Relaxed crystal structures

CsBaPS4 (Pnma), relaxed in HSEsol:
{"group": "Pnma", "cell": {"a": 11.656, "b": 6.768, "c": 9.97}, "sites": [["Cs", "4c", 0.0737, 0.25, 0.1414], ["Ba", "4c", 0.1508, 0.25, 0.6002], ["P", "4c", 0.3243, 0.25, 0.8841], ["S", "4c", 0.4128, 0.25, 0.06], ["S", "4c", 0.4295, 0.25, 0.7212], ["S", "8d", 0.2248, 0.0044, 0.8721]]}

CsNaBaBr4 (Pnma), relaxed in HSEsol:
{"group": "Pnma", "cell": {"a": 15.546, "b": 8.206, "c": 9.568}, "sites": [["Cs", "4c", 0.1108, 0.25, 0.101], ["Ba", "4c", 0.2192, 0.25, 0.5759], ["Na", "4c", 0.3947, 0.25, 0.8796], ["Br", "4c", 0.5352, 0.25, 0.053], ["Br", "4c", 0.4221, 0.25, 0.5926], ["Br", "8d", 0.2503, 0.0186, 0.8431]]}

Cs2ZnBr4 (Pnma), relaxed in HSEsol:
{"group": "Pnma", "cell": {"a": 10.131, "b": 7.672, "c": 13.551}, "sites": [["Cs", "4c", 0.1309, 0.25, 0.0881], ["Cs", "4c", 0.9779, 0.25, 0.6711], ["Zn", "4c", 0.2341, 0.25, 0.4221], ["Br", "4c", 1, 0.25, 0.4033], ["Br", "4c", 0.3122, 0.25, 0.5897], ["Br", "8d", 0.3275, 0.996, 0.3475]]}

Cs2MgBr4 (Pnma), relaxed in HSEsol:
{"group": "Pnma", "cell": {"a": 10.127, "b": 7.773, "c": 13.978}, "sites": [["Cs", "4c", 0.1258, 0.25, 0.0747], ["Cs", "4c", 0.9812, 0.25, 0.6775], ["Mg", "4c", 0.2255, 0.25, 0.4246], ["Br", "4c", 0.9828, 0.25, 0.4144], ["Br", "4c", 0.3154, 0.25, 0.5901], ["Br", "8d", 0.3245, 0.9944, 0.3483]]}

Cs2MgBrCl3 (Pnma), relaxed in HSEsol:
{"group": "Pnma", "cell": {"a": 9.769, "b": 7.46, "c": 13.726}, "sites": [["Cs", "4c", 0.1332, 0.25, 0.0697], ["Cs", "4c", 0.9849, 0.25, 0.6793], ["Mg", "4c", 0.2234, 0.25, 0.4175], ["Cl", "4c", 0.9875, 0.25, 0.4192], ["Br", "4c", 0.3223, 0.25, 0.5857], ["Cl", "8d", 0.3174, -0.002, 0.3463]]}

Cs2CaBrCl3 (Cmcm), relaxed in HSEsol:
{"group": "Cmcm", "cell": {"a": 7.566, "b": 17.468, "c": 7.541}, "sites": [["Cs", "4c", 0, 0.1056, 0.25], ["Cs", "4c", 0, 0.3881, 0.25], ["Ca", "4c", 0, 0.7538, 0.25], ["Br", "4c", 0, 0.5891, 0.25], ["Cl", "4c", 0, 0.9072, 0.25], ["Cl", "8d", 0.25, 0.25, 0]]}

Cs2MgBrCl3 (Pnma), relaxed in r2SCAN:
{"group": "Pnma", "cell": {"a": 10.102, "b": 7.469, "c": 13.339}, "sites": [["Cs", "4c", 0.1308, 0.25, 0.0901], ["Cs", "4c", 0.9751, 0.25, 0.6815], ["Mg", "4c", 0.2367, 0.25, 0.426], ["Br", "4c", 0.9932, 0.25, 0.3981], ["Cl", "4c", 0.3025, 0.25, 0.5934], ["Cl", "8d", 0.3297, -0.0043, 0.3552]]}

Cs2MgBrCl3 (Pnma), relaxed in HSEsol:
{"group": "Pnma", "cell": {"a": 9.938, "b": 7.39, "c": 13.351}, "sites": [["Cs", "4c", 0.126, 0.25, 0.0807], ["Cs", "4c", 0.9775, 0.25, 0.6832], ["Mg", "4c", 0.2332, 0.25, 0.4265], ["Br", "4c", 0.9867, 0.25, 0.403], ["Cl", "4c", 0.3051, 0.25, 0.5919], ["Cl", "8d", 0.3282, -0.0047, 0.3554]]}

Cs2SrBrCl3 (Pnma), relaxed in r2SCAN:
{"group": "Pnma", "cell": {"a": 17.792, "b": 7.858, "c": 8.116}, "sites": [["Cs", "4c", 0.6132, 0.25, 0.0256], ["Cs", "4c", 0.8946, 0.25, 0.9978], ["Sr", "4c", 0.2464, 0.25, -0.0051], ["Br", "4c", 0.4161, 0.25, 0.9601], ["Cl", "4c", 0.0874, 0.25, 0.0379], ["Cl", "8d", 0.262, 0.0002, 0.2447]]}

Cs2MgBr2Cl2 (Pnma), relaxed in HSEsol:
{"group": "Pnma", "cell": {"a": 9.984, "b": 7.433, "c": 13.771}, "sites": [["Cs", "4c", 0.1233, 0.25, 0.0694], ["Cs", "4c", 0.9806, 0.25, 0.6804], ["Mg", "4c", 0.2297, 0.25, 0.418], ["Br", "4c", 0.9833, 0.25, 0.4076], ["Br", "4c", 0.315, 0.25, 0.5884], ["Cl", "8d", 0.3236, -0.0047, 0.3505]]}

CsRbMgBr2Cl2 (Pnma), relaxed in r2SCAN:
{"group": "Pnma", "cell": {"a": 9.977, "b": 7.443, "c": 13.239}, "sites": [["Cs", "4c", 0.1229, 0.25, 0.0863], ["Rb", "4c", 0.9845, 0.25, 0.6789], ["Mg", "4c", 0.2283, 0.25, 0.416], ["Br", "4c", 0.9807, 0.25, 0.4077], ["Br", "4c", 0.3175, 0.25, 0.5923], ["Cl", "8d", 0.3144, -0.0068, 0.3417]]}

CsRbCaBr2Cl2 (Cmcm), relaxed in r2SCAN:
{"group": "Cmcm", "cell": {"a": 7.592, "b": 17.768, "c": 7.596}, "sites": [["Cs", "4c", 0, 0.1094, 0.25], ["Rb", "4c", 0, 0.3874, 0.25], ["Ca", "4c", 0, 0.748, 0.25], ["Br", "4c", 0, 0.5849, 0.25], ["Br", "4c", 0, 0.9098, 0.25], ["Cl", "8d", 0.25, 0.25, 0]]}

Cs2ZnBrCl3 (Pnma), relaxed in HSEsol:
{"group": "Pnma", "cell": {"a": 9.696, "b": 7.42, "c": 13.176}, "sites": [["Cs", "4c", 0.1352, 0.25, 0.1047], ["Cs", "4c", 0.9842, 0.25, 0.6696], ["Zn", "4c", 0.2322, 0.25, 0.411], ["Cl", "4c", 1.0007, 0.25, 0.4062], ["Br", "4c", 0.3298, 0.25, 0.5785], ["Cl", "8d", 0.3151, 0.0035, 0.3329]]}

Cs2ZnBrCl3 (Pnma), relaxed in HSEsol:
{"group": "Pnma", "cell": {"a": 9.91, "b": 7.324, "c": 12.97}, "sites": [["Cs", "4c", 0.1319, 0.25, 0.0932], ["Cs", "4c", 0.9743, 0.25, 0.6784], ["Zn", "4c", 0.2395, 0.25, 0.4249], ["Br", "4c", 1.0014, 0.25, 0.396], ["Cl", "4c", 0.3018, 0.25, 0.5922], ["Cl", "8d", 0.3304, -0.0025, 0.3546]]}

CsRbZnBrCl3 (Pnma), relaxed in r2SCAN:
{"group": "Pnma", "cell": {"a": 9.623, "b": 7.403, "c": 12.973}, "sites": [["Cs", "4c", 0.1325, 0.25, 0.1039], ["Rb", "4c", 0.9881, 0.25, 0.672], ["Zn", "4c", 0.227, 0.25, 0.4125], ["Cl", "4c", 0.9928, 0.25, 0.4135], ["Br", "4c", 0.3285, 0.25, 0.5829], ["Cl", "8d", 0.306, -0.0001, 0.3316]]}

Cs2ZnBrCl3 (P21/m), relaxed in HSEsol:
{"group": "P2_1/m", "cell": {"a": 7.112, "b": 7.297, "c": 9.507, "beta": 96.38}, "sites": [["Cs", "2e", 0.303, 0.25, 0.5231], ["Cs", "2e", 0.7368, 0.25, 0.1036], ["Zn", "2e", 0.7992, 0.25, 0.7168], ["Cl", "2e", 0.81, 0.25, 0.4791], ["Br", "2e", 0.1012, 0.25, 0.8515], ["Cl", "4f", 0.6286, 0.005, 0.773]]}

Cs2ZnBrCl3 (P212121), relaxed in HSEsol:
{"group": "P2_12_12_1", "cell": {"a": 9.644, "b": 7.614, "c": 13.353}, "sites": [["Cs", "4a", 0.1344, 0.2103, 0.3298], ["Cs", "4a", 0.9867, 0.2414, 0.9316], ["Zn", "4a", 0.226, 0.2921, 0.6783], ["Cl", "4a", -0.0049, 0.3176, 0.6765], ["Cl", "4a", 0.3176, 0.2693, 0.8341], ["Br", "4a", 0.3033, 1.0419, 0.5852], ["Cl", "4a", 0.328, 0.5331, 0.612]]}

Cs2MgBr4 (P21/c), relaxed in HSEsol:
{"group": "P2_1/n", "cell": {"a": 7.777, "b": 10.076, "c": 13.949, "beta": 91.53}, "sites": [["Cs", "4e", 0.2358, 0.1255, 0.1016], ["Cs", "4e", 0.2249, 0.9888, 0.6787], ["Mg", "4e", 0.2539, 0.2247, 0.4212], ["Br", "4e", 0.2374, 0.9809, 0.4198], ["Br", "4e", 0.209, 0.3274, 0.5805], ["Br", "4e", 0.0344, 0.3101, 0.3056], ["Br", "4e", 0.5323, 0.3131, 0.3668]]}

Cs2MgBr4 (I4/mmm), relaxed in HSEsol:
{"group": "I4/mmm", "cell": {"a": 5.357, "c": 17.454}, "sites": [["Cs", "4e", 0, 0, 0.3579], ["Mg", "2a", 0, 0, 0], ["Br", "4c", 0, 0.5, 0], ["Br", "4e", 0, 0, 0.1512]]}

Cs2MgBr4 (P21/m), relaxed in HSEsol:
{"group": "P2_1/m", "cell": {"a": 7.385, "b": 7.65, "c": 9.936, "beta": 95.31}, "sites": [["Cs", "2e", 0.3129, 0.25, 0.5299], ["Cs", "2e", 0.7506, 0.25, 0.0994], ["Mg", "2e", 0.8112, 0.25, 0.7147], ["Br", "2e", 0.8212, 0.25, 0.4651], ["Br", "2e", 0.109, 0.25, 0.8475], ["Br", "4f", 0.6286, 0.9964, 0.7752]]}
